Relaxed structures: amorphous Zr60Lu20Y11La9 oxide

A learned potential made each cell by melting and quenching, and DFT then relaxed it at 0 K.

A cell of the glass, with its volume free (La3Lu7O63Y4Zr21), relaxed in r2SCAN+rVV10:
98
Lattice="11.0342 0 0 0 11.0342 0 0 0 11.0342" pbc="T T T"
Zr 7.625 0.467 0.173
O 1.097 10.679 0.32
O 7.079 7.721 0.429
Lu 0.278 4.531 0.476
Zr 0.003 1.439 0.728
O 10.28 8.308 0.662
O 5.195 9.667 0.841
La 3.327 0.224 0.86
Zr 6.236 5.778 0.923
O 8.393 5.42 0.988
Zr 3.124 6.514 0.965
O 4.295 4.694 1.131
O 7.654 1.965 1.63
O 4.547 2.161 1.662
O 10.242 3.042 1.725
O 7.877 10.261 1.775
O 1.675 1.832 1.995
O 1.744 5.22 2.019
Lu 0.581 9.201 2.034
O 5.047 7.078 2.18
Zr 6.499 8.864 2.262
O 10.554 0.131 2.493
O 2.185 7.723 2.491
O 6.519 4.537 2.566
Y 2.896 3.457 2.826
Lu 8.735 4.18 2.762
Zr 6.063 2.485 2.966
O 2.253 10.361 3.009
O 10.301 5.671 3.132
O 7.735 7.528 3.229
O 6.17 0.521 3.406
Lu 8.671 0.786 3.365
Zr 1.141 6.344 3.723
Zr 0.981 0.742 3.853
O 10.893 8.236 3.875
O 7.791 2.69 4.235
Y 3.405 8.884 4.193
O 5.628 8.954 4.174
O 4.676 3.274 4.278
La 5.801 6.069 4.339
Zr 9.241 6.949 4.425
O 2.275 2.045 4.6
O 1.824 4.642 4.587
O 3.352 6.636 4.637
O 10.403 1.892 4.758
O 8.053 5.294 4.765
O 8.262 10.738 5.14
Zr 6.246 10.73 5.241
O 0.394 10.64 5.397
O 3.969 10.851 5.484
O 0.131 6.507 5.646
Zr 3.936 1.985 5.83
Lu 0.615 3.436 5.901
O 2.452 8.682 6.125
O 5.926 1.556 6.284
Zr 7.941 3.474 6.27
Zr 2.989 5.518 6.333
Lu 0.298 8.697 6.278
O 4.985 5.291 6.41
O 8.839 7.648 6.359
O 9.754 4.163 6.545
Zr 10.066 0.766 6.613
O 2.856 3.468 6.664
O 6.287 9.907 7.094
O 8.448 1.783 7.221
O 0.483 1.902 7.395
Zr 3.112 10.156 7.402
O 9.629 10.014 7.601
O 3.649 1.14 7.728
O 7.243 4.752 7.651
O 1.197 5.012 7.728
Y 10 5.98 7.732
Zr 7.904 8.834 7.745
O 3.464 6.593 8.044
O 1.33 10.274 8.037
O 0.417 7.677 8.203
Lu 5.77 0.613 8.367
Zr 5.53 5.535 8.465
O 6.336 7.523 8.475
Y 2.14 2.872 8.769
O 4.242 3.956 8.935
O 8.922 7.785 9.146
O 4.313 9.912 9.071
Zr 1.798 6.517 9.156
O 7.105 10.097 9.608
La 10.893 9.59 9.653
O 10.473 5.804 10.019
Zr 5.547 8.623 10.065
O 6.151 1.617 10.232
O 6.307 4.667 10.293
O 3.274 1.921 10.378
O 0.549 2.764 10.381
O 2.167 5.103 10.531
O 4.73 6.804 10.553
O 9.501 0.535 10.656
Zr 4.811 3.182 10.719
O 2.105 7.788 10.743
Zr 9.054 7.006 10.982

A cell of the glass, with its volume free (La3Lu7O63Y4Zr21), relaxed in r2SCAN+rVV10:
98
Lattice="10.8139 0 0 0 10.8139 0 0 0 10.8139" pbc="T T T"
O 4.584 4.809 0.035
O 8.377 5.174 0.02
O 8.106 2.516 0.104
Zr 6.591 3.997 0.127
O 3.296 0.909 0.164
O 0.779 2.221 0.212
Zr 5.258 0.879 0.258
Zr 10.335 9.132 0.261
Lu 9.981 3.567 0.497
O 1.43 7.951 0.692
La 2.774 3.467 0.846
O 9.729 7.214 0.765
O 5.133 9.736 0.827
O 1.067 10.391 0.779
Zr 3.04 9.378 0.908
O 7.323 0.307 1.056
O 6.736 7.703 1.424
O 5.815 2.438 1.495
Zr 8.192 6.247 1.829
Y 4.612 6.461 1.751
O 6.514 5.068 1.852
O 9.909 4.985 2.134
Lu 0.866 6.324 2.12
O 9.256 9.575 2.056
Lu 0.74 1.093 2.282
Zr 6.975 9.531 2.267
Zr 7.671 1.855 2.432
O 9.616 2.321 2.371
O 2.848 5.278 2.396
O 3.379 8.174 2.552
O 2.836 0.046 2.737
O 1.655 2.909 2.817
O 5.602 10.633 3.324
O 0.367 8.004 3.562
O 8.233 5.991 3.822
O 8.091 0.431 3.854
O 4.391 2.959 3.917
Zr 4.024 0.971 4.104
Y 9.601 4.181 4.133
O 7.763 8.653 4.086
Y 2.222 9.062 4.112
Zr 9.73 9.368 4.144
O 0.502 10.714 4.094
O 7.473 3.047 4.191
O 0.799 5.282 4.173
Zr 2.446 3.96 4.393
O 5.673 7.523 4.966
O 2.298 1.848 5.134
O 4.098 5.099 5.124
Zr 5.738 3.68 5.359
O 3.705 10.181 5.383
O 9.972 2.393 5.491
O 5.77 1.375 5.641
Zr 7.829 6.971 5.555
La 6.124 9.712 5.617
Zr 8.207 1.449 5.705
O 9.787 7.932 5.813
O 2.507 7.629 5.918
Zr 0.642 1.012 5.992
Lu 0.568 6.413 6
O 9.51 10.628 5.98
O 9.296 5.284 6.114
Zr 4.34 6.773 6.222
O 1.597 4.286 6.324
O 6.536 5.479 6.33
O 7.325 3.001 6.889
O 1.155 10.057 6.89
O 7.455 8.48 6.993
O 4.736 3.301 7.109
O 4.771 8.56 7.432
Zr 3.09 9.721 7.399
O 7.617 0.608 7.574
Zr 8.12 4.692 7.727
Zr 5.645 1.506 7.814
Y 9.441 9.12 7.752
O 3.806 0.669 7.855
O 0.757 1.879 7.856
Zr 1.006 3.889 8.156
O 0.778 6.002 8.171
O 3.764 6.175 8.169
O 8.584 6.609 8.343
Zr 4.459 4.433 8.777
O 9.805 4.102 8.878
O 6.494 4.863 9.021
O 2.664 3.563 9.216
O 10.8 8.089 9.291
O 6.018 0.013 9.37
O 2.571 9.394 9.378
La 6.114 8.385 9.542
O 10.222 10.734 9.548
Lu 1.456 0.714 9.627
O 5.483 2.536 9.624
Lu 2.157 7.184 9.591
Zr 9.987 6.231 9.706
Lu 8.196 0.557 9.769
O 8.271 9.185 9.93
O 0.816 5.232 10.788
O 3.998 7.567 10.759

A cell of the glass, with its volume free (La3Lu7O63Y4Zr21), relaxed in r2SCAN+rVV10:
98
Lattice="10.8969 0 0 0 10.8969 0 0 0 10.8969" pbc="T T T"
O 0.7 9.798 0.212
Zr 9.19 2.636 0.468
Zr 2.934 9.664 0.457
Zr 1.783 6.294 0.573
O 7.002 6.946 0.616
O 9.048 9.176 0.675
Y 2.155 2.255 0.817
Zr 5.652 1.444 0.93
O 10.214 6.413 0.899
O 4.712 8.696 1.002
O 8.35 4.458 1.346
Y 6.971 9.218 1.448
O 3.617 0.423 1.513
O 8.947 0.982 1.485
O 2.264 8.029 1.757
O 10.659 3.369 1.896
Zr 10.18 10.306 1.973
O 0.906 0.964 2.159
O 5.9 3.091 2.229
Y 6.48 5.364 2.334
O 6.327 0.263 2.455
O 1.303 5.626 2.516
O 4.248 5.555 2.488
Zr 10.002 5.303 2.613
O 3.073 2.782 2.896
Lu 4.224 7.728 2.864
O 6.271 7.76 3.117
O 8.532 9.352 3.267
O 8.323 6.177 3.403
Lu 2.706 0.298 3.47
O 0.542 9.461 3.451
Zr 2.776 4.695 3.594
Zr 0.034 2.225 3.658
O 9.766 0.679 3.925
Zr 5.121 2.754 4.042
Zr 1.397 7.751 4.003
Lu 7.661 0.329 4.218
O 3.458 9.306 4.158
O 10.729 6.475 4.322
O 9.474 3.739 4.357
O 6.166 4.65 4.415
Zr 7.781 7.855 4.496
O 3.112 6.533 4.624
O 1.16 3.819 4.736
O 4.251 1.031 4.828
O 1.295 1.111 4.867
O 6.858 2.191 4.868
O 3.894 4.019 5.288
O 6.59 9.689 5.321
Zr 7.677 3.947 5.52
Zr 10.764 5.007 5.837
O 6.44 7.028 5.849
O 1.304 8.336 5.84
La 10.804 10.194 5.865
Zr 4.561 9.958 5.981
Zr 4.695 6.009 6.127
O 8.839 5.55 6.228
O 8.703 0.418 6.347
O 8.71 8.34 6.368
La 2.483 2.275 6.498
O 4.143 8.1 6.667
O 6.367 4.877 7.011
O 3.235 0.069 7.207
O 7.821 2.847 7.326
O 10.487 3.6 7.304
O 0.938 5.864 7.261
Zr 7.673 9.866 7.403
O 0.515 0.989 7.455
Zr 7.681 6.576 7.541
O 5.835 10.697 7.556
Y 2.164 7.724 7.8
Lu 9.479 1.728 7.994
O 3.957 5.858 7.981
O 4.816 2.752 8.262
O 0.647 9.244 8.326
O 1.985 3.468 8.434
O 6.954 8.218 8.471
Zr 6.609 3.493 8.694
O 9.192 10.366 8.772
Lu 4.468 0.659 8.931
Zr 0.427 4.676 8.917
O 9.223 6.739 8.984
Zr 0.803 0.125 9.252
O 6.862 5.414 9.372
Lu 3.583 4.26 9.518
O 3.294 8.925 9.552
O 0.985 6.762 9.693
O 9.518 4.147 9.837
La 5.18 7.51 9.837
Lu 10.147 8.509 9.845
O 2.529 0.616 10.08
O 10.552 1.683 10.054
O 7.255 2.46 10.408
O 5.751 10.822 10.528
Zr 8.5 5.856 10.687
O 4.213 2.608 10.83
O 1.619 4.316 10.774
O 3.628 6.053 10.752

A cell of the glass, with its volume free (La3Lu7O63Y4Zr21), relaxed in r2SCAN+rVV10:
98
Lattice="10.9221 0 0 0 10.9221 0 0 0 10.9221" pbc="T T T"
O 10.522 1.975 0.071
O 6.47 7.3 0.193
Zr 3.933 10.375 0.254
O 2.572 5.699 0.378
O 7.095 1.057 0.533
O 3.715 8.339 0.607
O 10.693 10.416 0.648
Zr 1.686 3.91 0.704
O 0.906 8.064 0.794
O 8.586 3.178 0.899
O 8.242 9.806 0.925
Zr 9.795 8.446 0.978
O 2.249 0.242 1.183
Zr 9.183 0.93 1.154
O 8.862 6.723 1.432
La 6.255 3.222 1.493
O 3.214 2.968 1.679
Zr 9.611 4.82 1.683
O 5.329 5.442 1.677
Zr 2.533 7.238 1.874
O 4.838 0.404 1.994
Zr 6.893 6.771 2.08
O 0.346 3.648 2.258
Zr 6.692 10.495 2.378
Zr 0.898 10.284 2.451
O 7.746 4.833 2.674
O 10.541 0.866 2.939
O 8.05 0.978 2.933
O 7.066 8.571 2.993
O 2.418 5.462 3.088
O 10.145 8.894 3.057
Zr 3.544 1.705 3.164
O 4.159 7.516 3.155
O 1.649 8.475 3.279
O 10.427 5.809 3.535
Lu 4.539 5.454 3.708
O 4.868 3.239 3.837
O 2.417 10.85 3.852
Zr 0.964 4.428 4.057
O 6.193 10.643 4.336
O 2.072 2.611 4.413
O 6.523 6.292 4.536
Zr 9.342 1.57 4.567
Lu 3.309 8.741 4.695
Zr 10.816 7.799 4.759
O 7.748 2.779 4.886
Y 8.384 4.909 4.864
O 10.247 3.42 5.03
O 4.055 1.327 5.329
La 7.562 9.043 5.359
O 1.763 7.366 5.563
Zr 2.124 0.695 5.774
Y 6.23 1.447 5.772
O 9.412 6.716 5.769
O 8.37 0.387 5.931
O 0.064 1.012 5.946
O 4.171 5.604 5.899
Lu 3.594 3.468 6.026
O 1.606 4.596 6.03
O 5.078 8.347 6.033
O 10.083 9.245 5.987
O 2.624 9.884 6.461
Zr 5.914 6.547 6.562
O 7.413 5.073 6.879
Lu 0.383 3.024 6.973
Zr 2.305 6.219 7.265
O 2.427 2.035 7.358
O 5.983 0.183 7.539
O 5.237 2.982 7.451
Zr 9.838 10.785 7.49
O 7.381 7.876 7.596
Y 9.35 6.38 8.044
La 4.333 9.548 7.963
O 10.133 4.315 8.065
O 0.604 6.767 8.118
O 3.03 4.557 8.222
O 10.417 1.66 8.467
O 5.54 6.025 8.482
Zr 6.646 4.264 8.608
O 0.285 9.973 8.628
O 3.164 7.475 8.661
O 8.307 10.529 8.902
O 7.684 2.481 9.024
Zr 3.751 2.848 9.052
Zr 6.641 0.741 9.399
Lu 1.218 8.269 9.524
O 8.171 5.033 9.631
O 2.652 10.103 9.65
Zr 9.529 3.326 9.73
Lu 7.514 8.585 9.687
O 4.579 1.157 9.922
O 9.583 7.921 9.897
Lu 0.968 0.649 10.016
O 5.707 9.792 10.049
O 2.012 2.654 10.079
O 5.185 3.937 10.152
Y 4.568 6.302 10.413
O 10.712 4.719 10.888

A cell of the glass, with its volume free (La4Lu7O63Y3Zr21), relaxed in r2SCAN+rVV10:
98
Lattice="10.9762 0 0 0 10.9762 0 0 0 10.9762" pbc="T T T"
O 6.328 4.093 0.048
Zr 10.193 6.318 0.076
Lu 9.243 9.781 0.338
La 8.535 2.812 0.403
Zr 1.784 3.666 0.415
O 4.968 6.504 0.376
O 4.432 0.696 0.923
O 9.72 0.779 0.885
Zr 6.403 10.852 0.948
Zr 6.773 5.809 1.104
O 1.497 0.375 1.213
O 0.682 5.479 1.161
O 9.712 7.895 1.208
O 5.235 9.184 1.198
Zr 2.975 10.027 1.158
O 8.846 5.121 1.322
Lu 3.079 6.379 1.31
Y 5.055 2.819 1.414
O 2.228 8.25 1.686
O 6.934 1.651 1.842
O 3.306 4.269 1.918
O 0.921 3.021 2.119
O 7.833 9.768 2.102
Zr 10.962 1.243 2.495
O 9.415 2.779 2.713
O 7.125 7.034 2.744
O 6 4.634 2.849
Y 10.51 4.654 2.879
Zr 8.983 8.249 3.159
O 3.458 10.098 3.241
O 4.514 2.381 3.486
O 3.762 6.477 3.466
La 5.582 8.709 3.514
O 10.8 8.825 3.755
O 9.689 0.487 3.985
La 7.746 1.598 4.032
Zr 3.871 4.37 3.972
O 1.287 0.848 4.107
O 9.119 6.157 4.057
Zr 3.283 0.92 4.209
La 2.038 7.951 4.226
O 5.84 10.943 4.297
Zr 7.077 5.533 4.385
O 0.725 5.832 4.398
O 7.964 8.967 4.705
O 2.708 3.202 5.061
O 7.556 3.713 5.127
Lu 10.92 10.404 5.345
O 6.276 7.167 5.359
O 5.215 4.818 5.578
Zr 10.367 6.212 5.829
O 1.978 9.8 5.766
O 3.818 0.76 6.145
O 10.3 8.151 6.279
O 4.586 8.972 6.322
Zr 5.739 10.785 6.275
O 2.854 6.713 6.38
O 8.368 6.09 6.531
O 6.842 1.522 6.635
Zr 7.909 8.202 6.586
Zr 4.807 6.719 6.809
Zr 6.373 3.49 6.893
Lu 2.652 2.617 7.105
O 7.526 10.074 7.119
O 0.125 5.251 7.426
Zr 3.021 9.914 7.442
O 0.495 2.379 7.462
O 10.715 10.561 7.506
O 8.107 3.83 7.894
O 2.924 4.516 7.966
O 6.462 7.64 7.964
O 5.934 5.203 8.057
O 1.819 8.448 8.101
O 4.825 2.671 8.177
O 5.145 10.751 8.279
Zr 10.161 3.56 8.354
Zr 2.069 6.291 8.409
Zr 10.785 8.692 8.381
O 2.484 0.753 8.504
O 8.988 7.75 8.5
Zr 7.825 5.937 8.62
Lu 7.486 0.588 8.668
O 4.034 6.949 8.774
Lu 0.33 0.846 9.203
O 9.237 1.727 9.155
Lu 4.473 4.546 9.533
O 0.428 6.958 9.587
Zr 4.259 0.972 9.71
O 9.361 4.991 9.717
Y 5.49 8.255 9.971
O 10.856 9.854 9.995
O 0.355 3.057 10.097
O 3.638 9.893 10.119
O 6.272 1.351 10.282
O 7.37 9.983 10.28
O 2.551 5.353 10.376
O 7.414 6.836 10.448
O 3.505 2.792 10.596

A cell of the glass, with its volume free (La3Lu7O63Y4Zr21), relaxed in r2SCAN+rVV10:
98
Lattice="10.9789 0 0 0 10.9789 0 0 0 10.9789" pbc="T T T"
O 7.908 8.227 0.194
O 8.716 3.07 0.251
O 9.183 5.724 0.324
O 5.552 9.271 0.607
Zr 4.247 4.483 0.924
O 5.735 5.701 1.019
Lu 3.571 9.424 1.148
O 2.646 7.495 1.2
Zr 9.454 7.579 1.207
O 9.753 9.78 1.314
Y 7.396 10.137 1.311
Lu 2.74 1.45 1.401
Zr 10.36 2.436 1.496
O 4.931 2.49 1.529
Y 7.604 4.642 1.517
O 1.575 10.551 1.627
O 1.195 2.568 2.399
O 3.043 4.679 2.666
O 9.323 3.607 2.78
O 9.864 0.869 2.88
O 10.62 8.13 2.925
O 6.89 0.667 2.991
O 8.716 6.236 3.031
O 7.623 8.797 3.148
O 4.395 9.79 3.145
Zr 0.187 10.168 3.118
O 6.409 3.922 3.214
La 2.34 6.923 3.312
O 3.456 1.54 3.412
Zr 5.563 2.136 3.593
O 4.753 7.06 3.891
Zr 2.32 3.25 3.999
Zr 5.784 8.713 4.136
Zr 9.703 4.869 4.25
O 1.801 8.966 4.283
Zr 8.419 0.69 4.405
Zr 9.064 8.009 4.485
O 0.707 4.306 4.701
O 9.824 9.9 4.743
Y 3.18 10.783 4.824
O 0.979 0.34 4.892
O 4.281 3.581 4.879
La 5.903 5.304 5.025
O 10.522 6.611 5.024
O 7.182 2.192 5.067
O 7.332 7.28 5.49
O 4.904 1.031 5.614
O 7.423 10.316 5.586
O 8.488 4.587 5.817
O 2.336 2.272 5.899
O 4.856 9.163 5.869
O 9.505 1.611 6.077
Y 0.732 9.188 6.243
Zr 0.571 1.583 6.744
O 9.599 8.287 6.734
Zr 4.175 2.638 6.775
O 4.564 6.321 6.806
Zr 7.875 2.888 6.878
La 0.52 5.587 6.982
O 2.682 10.076 6.985
O 5.954 3.746 7.137
Lu 5.873 10.726 7.134
Lu 8.915 10.287 7.326
O 1.839 7.523 7.37
Zr 3.806 8.096 7.353
Zr 8.019 7.098 7.456
O 0.037 10.792 7.537
O 0.335 3.39 7.774
O 3.244 4.103 7.917
O 7.552 1.015 7.966
O 7.304 8.901 8.11
O 9.442 5.878 8.204
O 4.624 1.272 8.312
O 1.88 1.544 8.569
O 4.705 9.581 8.603
O 8.791 3.159 8.694
O 6.641 6.313 8.745
Zr 4.814 5.284 8.753
Zr 2.996 10.872 8.904
O 4.104 7.244 9.245
O 0.784 5.474 9.33
Zr 1.85 3.575 9.447
O 9.282 10.386 9.48
Zr 8.667 1.412 9.845
Zr 9.838 4.609 9.804
Lu 6.128 8.186 9.868
O 1.869 9.463 9.893
O 5.496 3.885 10.06
Lu 1.954 7.137 10.135
O 3.164 5.221 10.32
Lu 5.233 1.816 10.389
Zr 10.89 10.002 10.628
O 3.729 0.234 10.842
O 7.087 0.836 10.839
O 3.1 2.78 10.798
O 10.938 7.911 10.843
O 0.317 3.526 10.861
O 10.462 1.042 10.959
